Relaxed structures from a DFT study of H at the coincidence interface of Mo(110) with Ta-terminated WC-type TaN(0001)

They can include metastable forms and reference structures, such as a clean host or a free molecule. Learned potentials proposed many of the starting structures, and made any amorphous part.

A periodic cell (HMo90N42Ta56), relaxed in r2SCAN with the first 43 atoms held:
189
Lattice="0 7.7175 0 -13.6428 0 0 -0.8689 -1.413 24.5561" pbc="T T T"
Mo -1.758 2.197 0.004
N -2.921 0.584 20.647
N -0.978 2.755 20.648
N -3.889 3.339 20.65
N -1.952 5.534 20.647
N -7.773 -1.166 20.66
N -10.701 -0.664 20.681
N -13.643 -0.034 20.654
N -5.828 1.098 20.654
N -8.746 1.564 20.668
N -11.68 2.104 20.679
N -6.8 3.826 20.656
N -9.723 4.302 20.677
N -12.662 4.89 20.669
N -4.857 6.083 20.653
Ta -3.247 -0.994 22.13
Ta -6.16 -0.54 22.134
Ta -9.056 -0.163 22.14
Ta -11.999 0.39 22.127
Ta -1.297 1.133 22.113
Ta -4.219 1.757 22.135
Ta -7.124 2.152 22.134
Ta -10.029 2.562 22.143
Ta -12.984 3.204 22.12
Ta -2.275 3.939 22.121
Ta -5.192 4.478 22.135
Ta -8.088 4.849 22.136
Ta -11.01 5.319 22.138
Ta -13.963 6.031 22.116
Mo -5.319 0.777 24.472
Mo -13.533 0.854 24.507
Mo -8.064 0.914 24.455
Mo -10.793 0.975 24.521
Mo -3.522 3.332 24.538
Mo -14.448 3.413 24.513
Mo -6.231 3.389 24.458
Mo -11.696 3.512 24.545
Mo -8.98 3.528 24.464
Mo -4.416 5.9 24.501
Mo -12.614 6.034 24.532
Mo -7.147 6.01 24.453
Mo -1.721 5.962 24.546
Mo -9.89 6.125 24.488
Mo -8.103 1.006 2.145
Mo -5.387 0.977 2.137
Mo -6.293 3.561 2.131
Mo -7.197 6.144 2.136
Mo -13.563 0.979 2.215
Mo -10.835 1.009 2.182
Mo -2.66 0.96 2.178
Mo -3.573 3.536 2.166
Mo -0.828 3.54 2.201
Mo -11.748 3.574 2.2
Mo -9.009 3.582 2.158
Mo -12.657 6.136 2.215
Mo -4.482 6.114 2.15
Mo -1.743 6.106 2.188
Mo -9.92 6.156 2.169
Mo -12.651 2.269 4.406
Mo -9.92 2.277 4.401
Mo -7.206 2.274 4.383
Mo -4.487 2.261 4.381
Mo -1.754 2.263 4.402
Mo -13.568 4.841 4.407
Mo -10.826 4.846 4.404
Mo -8.109 4.849 4.388
Mo -5.394 4.839 4.381
Mo -2.665 4.831 4.393
Mo -11.737 7.415 4.406
Mo -9.014 7.424 4.396
Mo -6.302 7.416 4.38
Mo -3.576 7.403 4.386
Mo -0.841 7.412 4.406
Mo -13.561 0.978 6.624
Mo -10.831 0.987 6.64
Mo -8.112 0.981 6.644
Mo -5.395 0.968 6.631
Mo -2.669 0.973 6.615
Mo -6.302 3.545 6.638
Mo -3.58 3.543 6.617
Mo -0.836 3.549 6.62
Mo -11.739 3.557 6.634
Mo -9.017 3.557 6.646
Mo -12.647 6.125 6.626
Mo -9.924 6.132 6.644
Mo -7.207 6.122 6.643
Mo -4.489 6.112 6.62
Mo -1.753 6.12 6.618
Mo -3.575 -0.343 8.835
Mo -0.835 -0.318 8.806
Mo -4.488 2.23 8.841
Mo -1.746 2.246 8.812
Mo -12.66 2.279 8.842
Mo -13.575 4.839 8.825
Mo -2.656 4.812 8.825
Mo -11.744 -0.29 8.858
Mo -9.014 -0.296 8.892
Mo -6.3 -0.328 8.877
Mo -9.92 2.282 8.882
Mo -7.204 2.256 8.891
Mo -8.108 4.839 8.896
Mo -5.392 4.81 8.863
Mo -10.828 4.856 8.87
Mo -2.675 0.875 10.993
Mo -3.589 3.47 11.01
Mo -12.65 6.171 11.039
Mo -5.371 0.869 11.091
Mo -13.571 0.97 11.063
Mo -8.1 0.993 11.13
Mo -10.841 1.09 11.086
Mo -6.275 3.473 11.12
Mo -0.845 3.522 11.071
Mo -11.745 3.642 11.054
Mo -9.018 3.613 11.127
Mo -4.471 6.007 11.062
Mo -7.186 6.089 11.128
Mo -1.758 6.071 11.058
Mo -9.933 6.221 11.113
H -2.607 2.298 12.444
Ta -10.034 2.58 13.449
Ta -11.008 5.317 13.45
Ta -6.17 -0.504 13.456
Ta -9.063 -0.134 13.454
Ta -11.992 0.37 13.456
Ta -1.28 1.098 13.491
Ta -4.233 1.762 13.467
Ta -7.138 2.19 13.457
Ta -12.988 3.175 13.471
Ta -2.279 3.955 13.495
Ta -5.2 4.507 13.455
Ta -8.098 4.883 13.457
Ta -13.959 5.998 13.471
Ta -3.258 6.726 13.464
N -10.699 -0.66 14.913
N -13.643 -0.043 14.928
N -2.925 0.586 14.948
N -5.826 1.117 14.933
N -8.748 1.58 14.93
N -11.678 2.1 14.909
N -0.977 2.748 14.947
N -3.892 3.348 14.946
N -6.802 3.842 14.938
N -9.723 4.314 14.922
N -12.657 4.878 14.918
N -1.953 5.534 14.947
N -4.862 6.095 14.941
N -7.775 6.569 14.936
Ta -12.008 0.483 16.348
Ta -10.059 2.683 16.349
Ta -11.034 5.437 16.348
Ta -6.163 -0.564 16.353
Ta -9.084 -0.063 16.351
Ta -1.292 1.086 16.36
Ta -4.216 1.662 16.357
Ta -7.136 2.176 16.353
Ta -12.982 3.253 16.352
Ta -2.267 3.857 16.363
Ta -5.191 4.411 16.354
Ta -8.11 4.914 16.353
Ta -13.958 6.028 16.353
Ta -3.243 6.622 16.356
N -10.707 -0.621 17.796
N -13.632 -0.037 17.795
N -2.915 0.552 17.797
N -5.836 1.087 17.797
N -8.758 1.594 17.797
N -11.682 2.141 17.795
N -0.964 2.736 17.797
N -3.89 3.309 17.798
N -6.809 3.828 17.797
N -9.733 4.342 17.797
N -12.657 4.909 17.795
N -1.939 5.507 17.797
N -4.863 6.06 17.797
N -7.783 6.569 17.797
Ta -3.242 -1.099 19.238
Ta -6.162 -0.571 19.24
Ta -9.084 -0.07 19.243
Ta -12.008 0.484 19.241
Ta -1.291 1.087 19.236
Ta -4.216 1.656 19.239
Ta -7.136 2.168 19.24
Ta -10.059 2.679 19.245
Ta -12.982 3.256 19.24
Ta -2.267 3.856 19.237
Ta -5.189 4.405 19.24
Ta -8.11 4.906 19.241
Ta -11.034 5.436 19.244
Ta -13.958 6.031 19.237

A periodic cell (HMo90N42Ta56), relaxed in r2SCAN with the first 43 atoms held:
189
Lattice="0 7.7175 0 -13.6428 0 0 -0.8689 -1.413 24.5561" pbc="T T T"
Mo -1.758 2.197 0.004
N -2.921 0.584 20.647
N -0.978 2.755 20.648
N -3.889 3.339 20.65
N -1.952 5.534 20.647
N -7.773 -1.166 20.66
N -10.701 -0.664 20.681
N -13.643 -0.034 20.654
N -5.828 1.098 20.654
N -8.746 1.564 20.668
N -11.68 2.104 20.679
N -6.8 3.826 20.656
N -9.723 4.302 20.677
N -12.662 4.89 20.669
N -4.857 6.083 20.653
Ta -3.247 -0.994 22.13
Ta -6.16 -0.54 22.134
Ta -9.056 -0.163 22.14
Ta -11.999 0.39 22.127
Ta -1.297 1.133 22.113
Ta -4.219 1.757 22.135
Ta -7.124 2.152 22.134
Ta -10.029 2.562 22.143
Ta -12.984 3.204 22.12
Ta -2.275 3.939 22.121
Ta -5.192 4.478 22.135
Ta -8.088 4.849 22.136
Ta -11.01 5.319 22.138
Ta -13.963 6.031 22.116
Mo -5.319 0.777 24.472
Mo -13.533 0.854 24.507
Mo -8.064 0.914 24.455
Mo -10.793 0.975 24.521
Mo -3.522 3.332 24.538
Mo -14.448 3.413 24.513
Mo -6.231 3.389 24.458
Mo -11.696 3.512 24.545
Mo -8.98 3.528 24.464
Mo -4.416 5.9 24.501
Mo -12.614 6.034 24.532
Mo -7.147 6.01 24.453
Mo -1.721 5.962 24.546
Mo -9.89 6.125 24.488
Mo -8.105 1.013 2.145
Mo -5.389 0.984 2.136
Mo -6.294 3.568 2.131
Mo -4.483 6.121 2.15
Mo -7.2 6.151 2.135
Mo -13.565 0.987 2.215
Mo -10.837 1.017 2.182
Mo -2.661 0.967 2.178
Mo -3.575 3.543 2.166
Mo -0.83 3.548 2.202
Mo -11.75 3.582 2.2
Mo -9.011 3.59 2.158
Mo -12.659 6.144 2.215
Mo -1.744 6.113 2.188
Mo -9.922 6.163 2.169
Mo -12.656 2.283 4.408
Mo -9.925 2.291 4.402
Mo -7.211 2.287 4.381
Mo -4.49 2.275 4.38
Mo -1.757 2.278 4.403
Mo -2.668 4.845 4.394
Mo -13.572 4.855 4.408
Mo -10.831 4.86 4.406
Mo -8.115 4.863 4.387
Mo -5.399 4.852 4.378
Mo -11.741 7.43 4.407
Mo -9.019 7.437 4.394
Mo -6.306 7.429 4.379
Mo -3.579 7.417 4.385
Mo -0.845 7.426 4.407
Mo -13.566 0.999 6.625
Mo -10.838 1.008 6.642
Mo -8.12 1.001 6.643
Mo -5.402 0.991 6.625
Mo -2.672 0.997 6.616
Mo -11.746 3.578 6.636
Mo -9.025 3.577 6.645
Mo -6.308 3.565 6.634
Mo -3.584 3.566 6.614
Mo -0.841 3.571 6.624
Mo -12.655 6.146 6.629
Mo -7.214 6.143 6.639
Mo -4.495 6.136 6.618
Mo -1.758 6.142 6.619
Mo -9.931 6.153 6.646
Mo -3.577 -0.303 8.829
Mo -0.849 -0.287 8.815
Mo -12.668 2.306 8.847
Mo -4.494 2.261 8.841
Mo -1.752 2.277 8.814
Mo -5.406 4.834 8.845
Mo -2.666 4.842 8.822
Mo -13.581 4.87 8.829
Mo -11.752 -0.262 8.862
Mo -9.022 -0.272 8.893
Mo -6.31 -0.298 8.868
Mo -9.929 2.307 8.885
Mo -7.214 2.28 8.886
Mo -10.837 4.882 8.873
Mo -8.119 4.865 8.893
Mo -2.682 0.945 11.034
Mo -3.588 3.481 11.007
Mo -4.513 6.081 11.009
Mo -12.661 6.213 11.043
Mo -5.381 0.908 11.087
Mo -13.578 1.022 11.058
Mo -8.109 1.013 11.129
Mo -10.851 1.119 11.093
Mo -6.286 3.5 11.107
Mo -9.024 3.633 11.127
Mo -0.853 3.559 11.078
Mo -11.753 3.681 11.061
Mo -7.198 6.112 11.127
Mo -1.767 6.119 11.057
Mo -9.942 6.245 11.117
H -3.554 5.016 12.454
Ta -11.002 5.309 13.449
Ta -6.164 -0.5 13.455
Ta -9.058 -0.131 13.455
Ta -11.983 0.352 13.456
Ta -1.289 1.072 13.474
Ta -4.219 1.76 13.459
Ta -7.13 2.197 13.456
Ta -10.026 2.578 13.451
Ta -12.965 3.145 13.465
Ta -2.237 3.87 13.503
Ta -5.194 4.488 13.465
Ta -8.098 4.889 13.456
Ta -13.961 5.968 13.473
Ta -3.248 6.715 13.481
N -10.693 -0.667 14.915
N -13.631 -0.069 14.927
N -2.921 0.57 14.944
N -5.826 1.109 14.939
N -8.742 1.577 14.931
N -11.67 2.086 14.911
N -0.97 2.726 14.94
N -3.888 3.332 14.95
N -6.792 3.843 14.931
N -9.717 4.309 14.924
N -12.65 4.86 14.912
N -1.945 5.511 14.95
N -4.855 6.087 14.942
N -7.769 6.566 14.936
Ta -12.004 0.472 16.348
Ta -10.054 2.677 16.349
Ta -11.029 5.429 16.348
Ta -6.159 -0.569 16.353
Ta -9.08 -0.068 16.351
Ta -1.286 1.071 16.355
Ta -4.213 1.651 16.356
Ta -7.131 2.171 16.353
Ta -12.977 3.241 16.351
Ta -2.262 3.844 16.364
Ta -5.185 4.404 16.357
Ta -8.105 4.91 16.352
Ta -13.953 6.015 16.353
Ta -3.237 6.61 16.36
N -10.704 -0.627 17.796
N -13.629 -0.045 17.794
N -2.911 0.545 17.797
N -5.833 1.083 17.797
N -8.754 1.591 17.797
N -11.678 2.134 17.795
N -0.96 2.726 17.796
N -3.887 3.303 17.798
N -6.806 3.825 17.797
N -9.729 4.338 17.797
N -12.653 4.901 17.794
N -1.936 5.498 17.798
N -4.86 6.055 17.797
N -7.78 6.565 17.797
Ta -3.24 -1.102 19.238
Ta -6.161 -0.573 19.24
Ta -9.083 -0.072 19.243
Ta -12.006 0.48 19.241
Ta -1.29 1.083 19.235
Ta -4.214 1.653 19.239
Ta -7.134 2.166 19.24
Ta -10.057 2.676 19.245
Ta -12.98 3.252 19.239
Ta -2.265 3.852 19.238
Ta -5.188 4.402 19.24
Ta -8.108 4.904 19.242
Ta -11.032 5.433 19.244
Ta -13.957 6.027 19.238

A periodic cell (HMo90N42Ta56), relaxed in r2SCAN with the first 43 atoms held:
189
Lattice="0 7.7175 0 -13.6428 0 0 -0.8689 -1.413 24.5561" pbc="T T T"
Mo -1.758 2.197 0.004
N -2.921 0.584 20.647
N -0.978 2.755 20.648
N -3.889 3.339 20.65
N -1.952 5.534 20.647
N -7.773 -1.166 20.66
N -10.701 -0.664 20.681
N -13.643 -0.034 20.654
N -5.828 1.098 20.654
N -8.746 1.564 20.668
N -11.68 2.104 20.679
N -6.8 3.826 20.656
N -9.723 4.302 20.677
N -12.662 4.89 20.669
N -4.857 6.083 20.653
Ta -3.247 -0.994 22.13
Ta -6.16 -0.54 22.134
Ta -9.056 -0.163 22.14
Ta -11.999 0.39 22.127
Ta -1.297 1.133 22.113
Ta -4.219 1.757 22.135
Ta -7.124 2.152 22.134
Ta -10.029 2.562 22.143
Ta -12.984 3.204 22.12
Ta -2.275 3.939 22.121
Ta -5.192 4.478 22.135
Ta -8.088 4.849 22.136
Ta -11.01 5.319 22.138
Ta -13.963 6.031 22.116
Mo -5.319 0.777 24.472
Mo -13.533 0.854 24.507
Mo -8.064 0.914 24.455
Mo -10.793 0.975 24.521
Mo -3.522 3.332 24.538
Mo -14.448 3.413 24.513
Mo -6.231 3.389 24.458
Mo -11.696 3.512 24.545
Mo -8.98 3.528 24.464
Mo -4.416 5.9 24.501
Mo -12.614 6.034 24.532
Mo -7.147 6.01 24.453
Mo -1.721 5.962 24.546
Mo -9.89 6.125 24.488
Mo -8.107 1.021 2.145
Mo -5.39 0.991 2.135
Mo -6.296 3.575 2.13
Mo -4.484 6.128 2.149
Mo -7.201 6.158 2.134
Mo -13.566 0.995 2.215
Mo -10.839 1.025 2.182
Mo -2.662 0.974 2.178
Mo -3.576 3.55 2.166
Mo -11.752 3.59 2.2
Mo -9.013 3.597 2.157
Mo -0.831 3.555 2.201
Mo -1.745 6.121 2.187
Mo -12.661 6.152 2.215
Mo -9.924 6.171 2.169
Mo -12.659 2.298 4.408
Mo -9.929 2.305 4.4
Mo -7.214 2.301 4.38
Mo -4.492 2.289 4.379
Mo -1.76 2.292 4.403
Mo -13.576 4.869 4.409
Mo -10.835 4.874 4.406
Mo -8.118 4.877 4.385
Mo -5.401 4.866 4.377
Mo -2.671 4.859 4.394
Mo -11.745 7.444 4.407
Mo -6.309 7.443 4.377
Mo -3.581 7.43 4.385
Mo -0.847 7.44 4.408
Mo -9.023 7.451 4.393
Mo -13.572 1.019 6.626
Mo -10.845 1.029 6.643
Mo -8.126 1.022 6.639
Mo -5.407 1.012 6.621
Mo -2.677 1.018 6.616
Mo -11.752 3.598 6.638
Mo -9.032 3.598 6.643
Mo -6.313 3.588 6.629
Mo -3.587 3.589 6.615
Mo -0.845 3.591 6.623
Mo -12.66 6.167 6.631
Mo -9.938 6.173 6.645
Mo -7.219 6.161 6.637
Mo -4.497 6.157 6.616
Mo -1.763 6.164 6.622
Mo -3.586 -0.279 8.832
Mo -0.855 -0.259 8.816
Mo -4.497 2.298 8.831
Mo -1.763 2.303 8.814
Mo -13.59 4.897 8.832
Mo -5.41 4.865 8.849
Mo -2.668 4.87 8.826
Mo -6.322 -0.279 8.852
Mo -11.758 -0.237 8.864
Mo -9.032 -0.246 8.89
Mo -12.676 2.334 8.852
Mo -9.935 2.331 8.886
Mo -7.225 2.311 8.874
Mo -10.843 4.907 8.875
Mo -8.126 4.888 8.891
Mo -5.431 0.979 11.014
Mo -2.691 0.988 11.03
Mo -3.597 3.53 11.025
Mo -4.494 6.078 11.032
Mo -12.666 6.252 11.043
Mo -8.121 1.035 11.13
Mo -13.587 1.055 11.057
Mo -10.862 1.147 11.097
Mo -6.294 3.534 11.106
Mo -0.861 3.598 11.079
Mo -11.763 3.714 11.066
Mo -9.032 3.655 11.127
Mo -7.202 6.137 11.116
Mo -1.777 6.154 11.074
Mo -9.946 6.267 11.119
H -4.511 0.023 12.491
Ta -10.994 5.307 13.448
Ta -6.159 -0.512 13.466
Ta -9.06 -0.125 13.454
Ta -11.978 0.347 13.454
Ta -1.29 1.055 13.477
Ta -4.213 1.751 13.47
Ta -7.127 2.204 13.455
Ta -10.021 2.582 13.45
Ta -12.964 3.131 13.465
Ta -2.262 3.865 13.477
Ta -5.182 4.5 13.457
Ta -8.09 4.897 13.456
Ta -13.937 5.944 13.47
Ta -3.196 6.642 13.508
N -10.688 -0.669 14.916
N -13.625 -0.081 14.922
N -5.82 1.105 14.94
N -8.737 1.576 14.932
N -11.666 2.082 14.911
N -0.964 2.711 14.939
N -3.887 3.322 14.942
N -6.792 3.838 14.937
N -9.711 4.309 14.924
N -12.643 4.849 14.913
N -1.94 5.499 14.947
N -7.759 6.57 14.929
N -2.912 0.557 14.953
N -4.851 6.076 14.95
Ta -12 0.467 16.347
Ta -10.05 2.674 16.349
Ta -11.024 5.425 16.347
Ta -6.154 -0.573 16.357
Ta -9.075 -0.069 16.351
Ta -1.282 1.063 16.356
Ta -4.207 1.645 16.359
Ta -7.128 2.169 16.353
Ta -12.974 3.234 16.35
Ta -2.258 3.834 16.358
Ta -5.183 4.397 16.356
Ta -8.101 4.908 16.352
Ta -13.948 6.007 16.353
Ta -3.233 6.602 16.367
N -10.701 -0.629 17.795
N -13.625 -0.051 17.793
N -2.909 0.54 17.799
N -5.83 1.08 17.798
N -8.752 1.589 17.798
N -11.675 2.131 17.794
N -0.958 2.722 17.795
N -3.883 3.298 17.798
N -6.804 3.823 17.798
N -9.726 4.336 17.797
N -12.65 4.897 17.794
N -1.932 5.491 17.798
N -4.858 6.051 17.799
N -7.778 6.564 17.798
Ta -3.238 -1.105 19.24
Ta -6.16 -0.575 19.241
Ta -9.081 -0.073 19.243
Ta -12.004 0.478 19.241
Ta -1.288 1.08 19.235
Ta -4.213 1.651 19.24
Ta -7.133 2.164 19.241
Ta -10.056 2.675 19.245
Ta -12.979 3.25 19.239
Ta -2.264 3.849 19.237
Ta -5.186 4.4 19.24
Ta -8.107 4.903 19.242
Ta -11.031 5.431 19.244
Ta -13.955 6.024 19.237

A periodic cell (HMo90N42Ta56), relaxed in r2SCAN with the first 43 atoms held:
189
Lattice="0 7.7175 0 -13.6428 0 0 -0.8689 -1.413 24.5561" pbc="T T T"
Mo -1.758 2.197 0.004
N -2.921 0.584 20.647
N -0.978 2.755 20.648
N -3.889 3.339 20.65
N -1.952 5.534 20.647
N -7.773 -1.166 20.66
N -10.701 -0.664 20.681
N -13.643 -0.034 20.654
N -5.828 1.098 20.654
N -8.746 1.564 20.668
N -11.68 2.104 20.679
N -6.8 3.826 20.656
N -9.723 4.302 20.677
N -12.662 4.89 20.669
N -4.857 6.083 20.653
Ta -3.247 -0.994 22.13
Ta -6.16 -0.54 22.134
Ta -9.056 -0.163 22.14
Ta -11.999 0.39 22.127
Ta -1.297 1.133 22.113
Ta -4.219 1.757 22.135
Ta -7.124 2.152 22.134
Ta -10.029 2.562 22.143
Ta -12.984 3.204 22.12
Ta -2.275 3.939 22.121
Ta -5.192 4.478 22.135
Ta -8.088 4.849 22.136
Ta -11.01 5.319 22.138
Ta -13.963 6.031 22.116
Mo -5.319 0.777 24.472
Mo -13.533 0.854 24.507
Mo -8.064 0.914 24.455
Mo -10.793 0.975 24.521
Mo -3.522 3.332 24.538
Mo -14.448 3.413 24.513
Mo -6.231 3.389 24.458
Mo -11.696 3.512 24.545
Mo -8.98 3.528 24.464
Mo -4.416 5.9 24.501
Mo -12.614 6.034 24.532
Mo -7.147 6.01 24.453
Mo -1.721 5.962 24.546
Mo -9.89 6.125 24.488
Mo -8.107 1.021 2.145
Mo -5.39 0.992 2.135
Mo -6.296 3.575 2.13
Mo -4.485 6.129 2.149
Mo -7.201 6.159 2.134
Mo -13.566 0.996 2.215
Mo -10.84 1.026 2.182
Mo -2.662 0.975 2.177
Mo -11.752 3.591 2.2
Mo -9.013 3.598 2.157
Mo -3.576 3.55 2.165
Mo -0.831 3.556 2.201
Mo -1.745 6.122 2.187
Mo -12.661 6.153 2.215
Mo -9.925 6.172 2.168
Mo -12.66 2.299 4.407
Mo -9.929 2.307 4.399
Mo -7.214 2.302 4.379
Mo -4.492 2.29 4.379
Mo -1.76 2.293 4.403
Mo -13.576 4.871 4.408
Mo -10.836 4.875 4.405
Mo -8.119 4.879 4.384
Mo -5.401 4.868 4.376
Mo -2.671 4.861 4.394
Mo -11.746 7.445 4.407
Mo -6.308 7.444 4.377
Mo -3.582 7.432 4.385
Mo -0.848 7.442 4.408
Mo -9.023 7.453 4.392
Mo -13.573 1.021 6.626
Mo -10.846 1.031 6.641
Mo -8.126 1.022 6.639
Mo -5.405 1.013 6.622
Mo -2.679 1.021 6.617
Mo -11.753 3.602 6.636
Mo -9.033 3.6 6.641
Mo -6.313 3.589 6.627
Mo -3.589 3.591 6.613
Mo -0.846 3.592 6.623
Mo -12.661 6.169 6.631
Mo -9.94 6.176 6.643
Mo -7.22 6.166 6.634
Mo -4.496 6.161 6.617
Mo -1.763 6.166 6.62
Mo -3.581 -0.277 8.837
Mo -0.858 -0.255 8.815
Mo -4.5 2.293 8.839
Mo -1.763 2.306 8.813
Mo -13.591 4.902 8.833
Mo -5.408 4.875 8.839
Mo -2.672 4.871 8.822
Mo -6.317 -0.271 8.862
Mo -11.758 -0.234 8.864
Mo -9.032 -0.245 8.889
Mo -12.676 2.337 8.851
Mo -9.939 2.335 8.882
Mo -7.228 2.306 8.865
Mo -10.844 4.909 8.874
Mo -8.132 4.897 8.88
Mo -2.693 0.994 11.044
Mo -3.599 3.539 11.013
Mo -6.336 3.572 11.031
Mo -4.496 6.086 11.042
Mo -12.667 6.256 11.04
Mo -5.39 0.932 11.065
Mo -8.115 1.04 11.122
Mo -13.585 1.061 11.054
Mo -10.859 1.149 11.096
Mo -0.864 3.598 11.08
Mo -11.767 3.718 11.065
Mo -9.039 3.657 11.128
Mo -7.205 6.144 11.121
Mo -1.777 6.161 11.076
Mo -9.949 6.271 11.118
H -5.494 2.774 12.603
Ta -10.028 2.58 13.45
Ta -10.994 5.306 13.447
Ta -6.152 -0.493 13.457
Ta -9.054 -0.125 13.453
Ta -11.975 0.344 13.452
Ta -1.27 1.051 13.476
Ta -4.16 1.696 13.503
Ta -7.137 2.188 13.47
Ta -12.966 3.134 13.466
Ta -2.266 3.867 13.479
Ta -5.178 4.506 13.466
Ta -8.091 4.897 13.455
Ta -13.947 5.942 13.47
Ta -3.238 6.664 13.471
N -10.687 -0.671 14.915
N -13.624 -0.083 14.923
N -2.914 0.557 14.949
N -5.819 1.098 14.95
N -8.733 1.577 14.926
N -11.665 2.081 14.91
N -0.962 2.711 14.938
N -6.79 3.836 14.938
N -9.711 4.307 14.924
N -12.644 4.85 14.913
N -1.941 5.496 14.945
N -4.853 6.075 14.94
N -7.764 6.565 14.935
N -3.88 3.32 14.955
Ta -11.999 0.466 16.347
Ta -10.05 2.674 16.349
Ta -11.024 5.424 16.347
Ta -6.156 -0.576 16.356
Ta -9.075 -0.071 16.351
Ta -1.28 1.062 16.356
Ta -4.207 1.643 16.367
Ta -7.127 2.167 16.358
Ta -12.973 3.233 16.35
Ta -2.256 3.834 16.36
Ta -5.18 4.395 16.358
Ta -8.101 4.906 16.352
Ta -13.949 6.006 16.352
Ta -3.232 6.599 16.359
N -10.701 -0.63 17.795
N -13.625 -0.051 17.793
N -2.907 0.537 17.799
N -5.831 1.078 17.8
N -8.752 1.588 17.798
N -11.675 2.13 17.794
N -0.957 2.72 17.795
N -3.883 3.298 17.8
N -6.803 3.821 17.798
N -9.727 4.335 17.797
N -12.65 4.896 17.793
N -1.933 5.491 17.796
N -4.856 6.049 17.798
N -7.778 6.563 17.798
Ta -3.238 -1.105 19.239
Ta -6.159 -0.575 19.241
Ta -9.081 -0.074 19.244
Ta -12.004 0.478 19.24
Ta -1.288 1.08 19.235
Ta -4.212 1.651 19.242
Ta -7.133 2.164 19.242
Ta -10.056 2.675 19.245
Ta -12.979 3.25 19.239
Ta -2.263 3.849 19.237
Ta -5.186 4.4 19.241
Ta -8.107 4.902 19.242
Ta -11.03 5.431 19.244
Ta -13.955 6.024 19.237
